Relaxed structures from a DFT study of a free-standing (001) film of 6 cation layers cut from brookite (Pbca) TiO2; indexed on a 9.2 × 5.4 × 5.1 Å cell, with 2 HF taken up on each face per 50 Å² cell

They can include metastable forms, forms that only their symmetry keeps from distorting, and reference structures, such as a clean host or a free molecule. Many lattices were held, and may come from another functional. Learned potentials proposed many of the starting structures, and made any amorphous part.

A film (4 F, 4 H, 48 O and 24 Ti atoms), relaxed in r2SCAN+rVV10:
80
Lattice="5.4414 0 0 0 9.1668 0 0 0 29.5" pbc="T T F"
O 3.494 2.1 7.014
O 0.774 2.469 7.013
F 4.85 6.808 7.388
F 2.129 6.93 7.388
H 2.877 5.536 7.54
H 0.158 8.201 7.537
Ti 4.986 1.421 7.806
Ti 2.265 3.149 7.806
O 3.39 4.748 7.848
O 0.671 8.989 7.846
O 3.493 0.075 8.665
O 0.772 4.494 8.663
Ti 4.894 5.714 8.864
Ti 2.172 8.022 8.866
O 4.874 2.109 9.499
O 2.153 2.463 9.502
O 3.272 6.7 9.806
O 0.552 7.036 9.807
Ti 3.264 1.099 10.364
Ti 0.543 3.472 10.366
O 4.585 4.669 10.533
O 1.863 9.07 10.532
O 4.604 0.061 11.257
O 1.884 4.509 11.255
Ti 0.51 7.932 11.449
Ti 3.231 5.807 11.45
O 3.309 2.09 12.016
O 0.589 2.479 12.013
O 4.814 6.683 12.361
O 2.094 7.057 12.359
Ti 4.935 1.186 12.906
Ti 2.214 3.384 12.905
O 3.529 4.663 13.12
O 0.809 9.075 13.119
O 3.527 0.078 13.816
O 0.806 4.492 13.815
Ti 4.894 5.74 14.041
Ti 2.172 7.997 14.043
O 4.842 2.101 14.571
O 2.122 2.473 14.573
O 3.291 6.682 14.926
O 0.571 7.054 14.929
Ti 3.241 1.158 15.456
Ti 0.52 3.415 15.458
O 4.608 4.663 15.684
O 1.886 9.077 15.683
O 4.604 0.08 16.38
O 1.885 4.492 16.379
Ti 3.2 5.771 16.595
Ti 0.479 7.969 16.593
O 3.319 2.098 17.14
O 0.599 2.472 17.138
O 4.824 6.676 17.486
O 2.104 7.065 17.483
Ti 2.182 3.348 18.049
Ti 4.903 1.222 18.05
O 3.529 4.646 18.244
O 0.81 9.093 18.243
O 3.55 0.086 18.968
O 0.828 4.486 18.966
Ti 4.87 5.683 19.134
Ti 2.149 8.056 19.136
O 4.861 2.119 19.692
O 2.141 2.455 19.693
O 3.261 6.693 19.998
O 0.54 7.046 20.001
Ti 3.241 1.134 20.634
Ti 0.52 3.441 20.635
O 4.642 4.662 20.836
O 1.921 9.08 20.834
O 4.742 0.166 21.653
O 2.022 4.408 21.651
Ti 3.148 6.007 21.694
Ti 0.427 7.734 21.694
H 5.256 0.954 21.962
H 2.536 3.62 21.959
F 3.286 2.228 22.11
F 0.565 2.346 22.11
O 4.639 6.686 22.487
O 1.919 7.056 22.487

A film (4 F, 4 H, 48 O and 24 Ti atoms), relaxed in r2SCAN+rVV10:
80
Lattice="5.4414 0 0 0 9.1668 0 0 0 29.9" pbc="T T F"
H 2.646 1.326 6.991
H 5.367 3.233 6.992
O 3.255 2.008 7.308
O 0.534 2.55 7.308
F 5.052 6.668 7.753
F 2.331 7.058 7.753
O 0.811 0.067 8.333
O 3.531 4.492 8.334
Ti 4.853 1.189 8.36
Ti 2.132 3.369 8.36
O 3.512 0.074 9.078
O 0.791 4.486 9.077
Ti 4.649 5.687 9.178
Ti 1.927 8.038 9.178
O 4.846 2.098 9.909
O 2.126 2.462 9.911
O 3.295 6.646 10.192
O 0.574 7.079 10.194
Ti 3.249 1.067 10.817
Ti 0.527 3.493 10.817
O 4.595 4.665 10.975
O 1.875 9.062 10.975
O 4.61 0.055 11.68
O 1.889 4.505 11.679
Ti 3.248 5.81 11.859
Ti 0.527 7.918 11.859
O 3.313 2.086 12.437
O 0.593 2.471 12.434
O 4.821 6.678 12.778
O 2.101 7.05 12.776
Ti 4.944 1.173 13.331
Ti 2.223 3.386 13.33
O 3.537 4.656 13.544
O 0.818 9.07 13.544
O 3.533 0.072 14.237
O 0.812 4.487 14.236
Ti 4.897 5.734 14.462
Ti 2.176 7.991 14.464
O 4.848 2.095 14.993
O 2.128 2.468 14.996
O 3.297 6.676 15.347
O 0.578 7.048 15.349
Ti 3.248 1.154 15.879
Ti 0.526 3.409 15.881
O 4.615 4.658 16.106
O 1.894 9.07 16.105
O 4.611 0.075 16.803
O 1.891 4.486 16.802
Ti 3.206 5.765 17.016
Ti 0.485 7.964 17.014
O 3.324 2.091 17.564
O 0.604 2.467 17.562
O 4.831 6.67 17.908
O 2.111 7.059 17.905
Ti 4.909 1.216 18.474
Ti 2.188 3.343 18.473
O 3.536 4.64 18.666
O 0.816 9.088 18.665
O 3.556 0.079 19.391
O 0.835 4.48 19.39
Ti 4.877 5.677 19.556
Ti 2.156 8.049 19.557
O 4.867 2.112 20.118
O 2.147 2.45 20.12
O 3.267 6.686 20.421
O 0.546 7.04 20.423
Ti 3.246 1.127 21.06
Ti 0.525 3.435 21.061
O 4.646 4.654 21.257
O 1.925 9.074 21.256
O 4.749 0.16 22.081
O 2.029 4.4 22.08
Ti 3.157 5.999 22.117
Ti 0.436 7.728 22.117
H 5.255 0.948 22.398
H 2.536 3.612 22.396
F 3.266 2.202 22.549
F 0.545 2.358 22.549
O 4.649 6.677 22.909
O 1.929 7.05 22.909

A film (4 F, 4 H, 48 O and 24 Ti atoms), relaxed in r2SCAN+rVV10:
80
Lattice="5.4414 0 0 0 9.1668 0 0 0 29.9" pbc="T T F"
O 3.507 2.104 7.01
O 0.786 2.477 7.008
F 4.877 6.803 7.375
F 2.155 6.945 7.374
H 2.894 5.542 7.525
H 0.177 8.208 7.523
Ti 5 1.426 7.802
Ti 2.278 3.154 7.8
O 3.404 4.754 7.838
O 0.686 8.995 7.839
O 3.509 0.08 8.662
O 0.787 4.5 8.661
Ti 4.907 5.719 8.857
Ti 2.188 8.026 8.86
O 4.888 2.115 9.496
O 2.167 2.469 9.497
O 3.286 6.703 9.801
O 0.565 7.042 9.801
Ti 3.276 1.105 10.359
Ti 0.56 3.479 10.364
O 4.598 4.674 10.528
O 1.876 9.075 10.527
O 4.616 0.067 11.254
O 1.898 4.516 11.254
Ti 3.249 5.809 11.448
Ti 0.523 7.935 11.444
O 3.322 2.096 12.012
O 0.602 2.485 12.012
O 4.829 6.689 12.359
O 2.109 7.065 12.355
Ti 4.944 1.192 12.897
Ti 2.229 3.389 12.911
O 3.544 4.67 13.118
O 0.82 9.081 13.117
O 3.537 0.087 13.815
O 0.821 4.5 13.814
Ti 4.911 5.749 14.048
Ti 2.18 8.006 14.034
O 4.852 2.109 14.566
O 2.138 2.48 14.576
O 3.301 6.692 14.924
O 0.586 7.064 14.931
Ti 3.267 1.16 15.463
Ti 0.523 3.417 15.452
O 4.621 4.673 15.681
O 1.902 9.086 15.686
O 4.621 0.085 16.371
O 1.895 4.497 16.383
Ti 3.201 5.803 16.595
Ti 0.505 8.005 16.592
O 0.61 2.482 17.134
O 3.326 2.106 17.151
O 4.839 6.685 17.481
O 2.115 7.067 17.493
Ti 2.181 3.371 18.014
Ti 4.909 1.249 18.094
O 3.542 4.652 18.233
O 0.827 9.102 18.258
O 3.56 0.083 18.945
O 0.843 4.495 18.959
Ti 4.901 5.682 19.085
Ti 2.171 8.093 19.159
O 4.839 2.1 19.704
O 2.134 2.499 19.728
O 3.299 6.678 19.996
O 0.566 7.042 20.033
Ti 3.291 1.218 20.637
Ti 0.753 3.549 20.752
O 4.618 4.646 20.831
O 1.978 9.066 20.86
O 1.877 4.653 21.593
Ti 3.321 5.8 21.572
O 4.799 0.154 21.664
Ti 0.471 7.762 21.692
H 5.322 0.954 21.932
F 0.528 2.381 22.139
F 3.229 2.148 22.153
O 4.706 6.721 22.484
O 2.079 7.135 22.627
H 2.691 7.836 22.892

A film (4 F, 4 H, 48 O and 24 Ti atoms), relaxed in r2SCAN+rVV10:
80
Lattice="5.4414 0 0 0 9.1668 0 0 0 29.7" pbc="T T F"
H 1.179 6.76 6.996
O 3.471 2.078 7.114
F 0.721 2.427 7.065
O 2.102 6.895 7.299
H 2.525 6.009 7.446
F 4.984 6.628 7.39
Ti 2.293 3.166 7.93
Ti 4.81 1.168 8.032
O 3.359 4.666 7.991
O 0.803 9.12 7.991
O 0.718 4.407 8.732
O 3.536 0.019 8.78
Ti 4.685 5.599 8.887
Ti 1.92 8.122 8.944
O 4.865 2.043 9.603
O 2.172 2.439 9.584
O 3.279 6.638 9.865
O 0.558 7.048 9.886
Ti 0.56 3.489 10.426
Ti 3.276 1.077 10.531
O 4.573 4.625 10.641
O 1.853 9.066 10.642
O 1.871 4.493 11.344
O 4.598 0.029 11.378
Ti 3.232 5.8 11.507
Ti 0.502 7.869 11.552
O 3.314 2.07 12.126
O 0.6 2.445 12.102
O 2.088 7.032 12.449
O 4.802 6.652 12.452
Ti 4.969 1.177 13.002
Ti 2.192 3.378 13.02
O 3.517 4.637 13.219
O 0.816 9.047 13.223
O 3.527 0.051 13.921
O 0.795 4.466 13.913
Ti 2.166 7.976 14.134
Ti 4.865 5.703 14.154
O 4.844 2.073 14.674
O 2.122 2.449 14.675
O 3.277 6.654 15.024
O 0.56 7.03 15.028
Ti 3.258 1.122 15.545
Ti 0.515 3.395 15.568
O 4.596 4.636 15.781
O 1.886 9.051 15.786
O 4.605 0.055 16.483
O 1.866 4.465 16.477
Ti 3.154 5.763 16.7
Ti 0.489 7.963 16.68
O 3.32 2.068 17.25
O 0.593 2.448 17.25
O 4.808 6.657 17.577
O 2.082 7.032 17.596
Ti 2.18 3.286 18.148
Ti 4.89 1.216 18.194
O 3.524 4.614 18.324
O 0.812 9.078 18.356
O 3.551 0.041 19.06
O 0.829 4.483 19.057
Ti 4.849 5.662 19.169
Ti 2.121 8.074 19.276
O 4.843 2.057 19.835
O 2.124 2.468 19.816
O 3.258 6.628 20.095
O 0.511 7.023 20.119
Ti 3.441 1.019 20.813
Ti 0.761 3.541 20.757
O 4.588 4.604 20.921
O 1.964 8.994 20.967
O 4.764 0.086 21.712
O 1.88 4.539 21.707
Ti 3.314 5.754 21.668
Ti 0.39 7.752 21.771
H 0.156 1.428 22.256
F 3.138 2.045 22.313
O 0.58 2.314 22.402
O 4.653 6.664 22.585
F 1.962 7.015 22.636
H 1.503 2.178 22.704

A film (4 F, 4 H, 48 O and 24 Ti atoms), relaxed in r2SCAN+rVV10:
80
Lattice="5.4414 0 0 0 9.1668 0 0 0 29.8" pbc="T T F"
H 1.273 7.009 7.018
O 3.48 2.119 7.202
O 0.751 2.437 7.196
F 4.934 6.742 7.502
O 2.125 7.007 7.482
H 2.841 5.572 7.693
Ti 4.94 1.411 8.008
Ti 2.23 3.16 7.988
O 3.353 4.77 8.015
F 0.753 9.103 8.165
O 0.755 4.489 8.826
O 3.538 0.076 8.875
Ti 4.883 5.725 9.004
Ti 2.215 7.954 9.061
O 4.859 2.133 9.674
O 2.144 2.473 9.683
O 3.3 6.704 9.969
O 0.566 7.044 9.97
Ti 3.247 1.092 10.529
Ti 0.538 3.488 10.548
O 4.583 4.677 10.707
O 1.859 9.078 10.721
O 4.604 0.068 11.442
O 1.884 4.52 11.43
Ti 0.51 7.941 11.613
Ti 3.245 5.785 11.656
O 3.316 2.098 12.2
O 0.596 2.485 12.191
O 4.826 6.685 12.541
O 2.106 7.064 12.528
Ti 4.934 1.188 13.078
Ti 2.215 3.366 13.088
O 3.528 4.674 13.289
O 0.812 9.079 13.298
O 3.533 0.083 13.997
O 0.805 4.495 13.994
Ti 4.902 5.752 14.23
Ti 2.17 8.002 14.207
O 4.847 2.104 14.749
O 2.132 2.478 14.754
O 3.29 6.689 15.098
O 0.579 7.063 15.111
Ti 3.266 1.154 15.635
Ti 0.515 3.429 15.635
O 4.603 4.67 15.858
O 1.895 9.085 15.864
O 4.616 0.088 16.562
O 1.873 4.499 16.553
Ti 3.163 5.793 16.769
Ti 0.503 8.002 16.769
O 3.33 2.102 17.329
O 0.603 2.482 17.327
O 4.82 6.691 17.653
O 2.095 7.067 17.674
Ti 2.185 3.324 18.224
Ti 4.903 1.255 18.272
O 3.533 4.648 18.4
O 0.822 9.111 18.435
O 3.561 0.077 19.137
O 0.839 4.518 19.134
Ti 4.857 5.696 19.244
Ti 2.136 8.105 19.354
O 4.853 2.092 19.913
O 2.133 2.503 19.892
O 3.269 6.661 20.172
O 0.521 7.057 20.195
Ti 0.772 3.575 20.835
Ti 3.45 1.052 20.891
O 4.598 4.638 20.998
O 1.975 9.027 21.045
Ti 3.326 5.787 21.746
O 4.774 0.12 21.788
O 1.891 4.573 21.785
Ti 0.401 7.786 21.846
H 0.166 1.462 22.332
F 3.149 2.081 22.388
O 0.59 2.348 22.479
O 4.663 6.699 22.662
F 1.972 7.048 22.712
H 1.513 2.212 22.782

A film (4 F, 4 H, 48 O and 24 Ti atoms), relaxed in r2SCAN+rVV10:
80
Lattice="5.4414 0 0 0 9.1668 0 0 0 29.7" pbc="T T F"
F 0.74 2.451 7.049
H 1.198 6.783 6.979
O 3.49 2.104 7.098
O 2.122 6.919 7.281
H 2.545 6.033 7.429
F 5.005 6.651 7.372
Ti 2.312 3.192 7.915
Ti 4.83 1.194 8.014
O 3.379 4.691 7.975
O 0.822 9.144 7.974
O 0.738 4.432 8.715
O 3.556 0.044 8.763
Ti 4.705 5.623 8.871
Ti 1.941 8.147 8.925
O 4.884 2.069 9.586
O 2.192 2.464 9.567
O 3.3 6.663 9.848
O 0.579 7.073 9.868
Ti 0.58 3.515 10.412
Ti 3.297 1.102 10.512
O 4.595 4.651 10.625
O 1.873 9.091 10.624
O 1.893 4.518 11.326
O 4.619 0.054 11.361
Ti 3.252 5.828 11.491
Ti 0.526 7.895 11.533
O 3.336 2.095 12.107
O 0.62 2.471 12.086
O 4.824 6.679 12.433
O 2.11 7.06 12.432
Ti 4.987 1.201 12.983
Ti 2.219 3.404 13.002
O 3.54 4.664 13.202
O 0.837 9.075 13.205
O 3.549 0.079 13.906
O 0.82 4.493 13.893
Ti 4.894 5.733 14.131
Ti 2.186 8.01 14.12
O 4.862 2.103 14.654
O 2.144 2.475 14.656
O 3.305 6.683 15.009
O 0.583 7.055 15.009
Ti 3.271 1.144 15.542
Ti 0.527 3.41 15.536
O 4.627 4.667 15.764
O 1.906 9.077 15.767
O 4.626 0.082 16.468
O 1.907 4.485 16.462
Ti 3.215 5.815 16.688
Ti 0.497 7.97 16.676
O 3.339 2.098 17.237
O 0.61 2.476 17.218
O 4.829 6.681 17.569
O 2.11 7.059 17.567
Ti 2.202 3.372 18.062
Ti 4.94 1.226 18.173
O 3.544 4.646 18.315
O 0.839 9.094 18.325
O 3.581 0.077 19.04
O 0.849 4.487 19.038
Ti 4.869 5.676 19.227
Ti 2.168 8.071 19.262
O 4.884 2.058 19.835
O 2.16 2.466 19.787
O 3.29 6.688 20.087
O 0.575 7.026 20.096
Ti 3.259 1.23 20.633
Ti 0.711 3.608 20.768
O 4.638 4.662 20.895
O 1.942 9.083 20.894
F 4.806 0.099 21.745
O 1.947 4.507 21.656
Ti 3.192 5.936 21.761
Ti 0.511 7.677 21.802
H 0.153 1.492 22.308
F 3.213 1.982 22.305
O 0.61 2.351 22.415
O 4.704 6.666 22.576
O 2.004 7.053 22.591
H 1.526 2.194 22.721
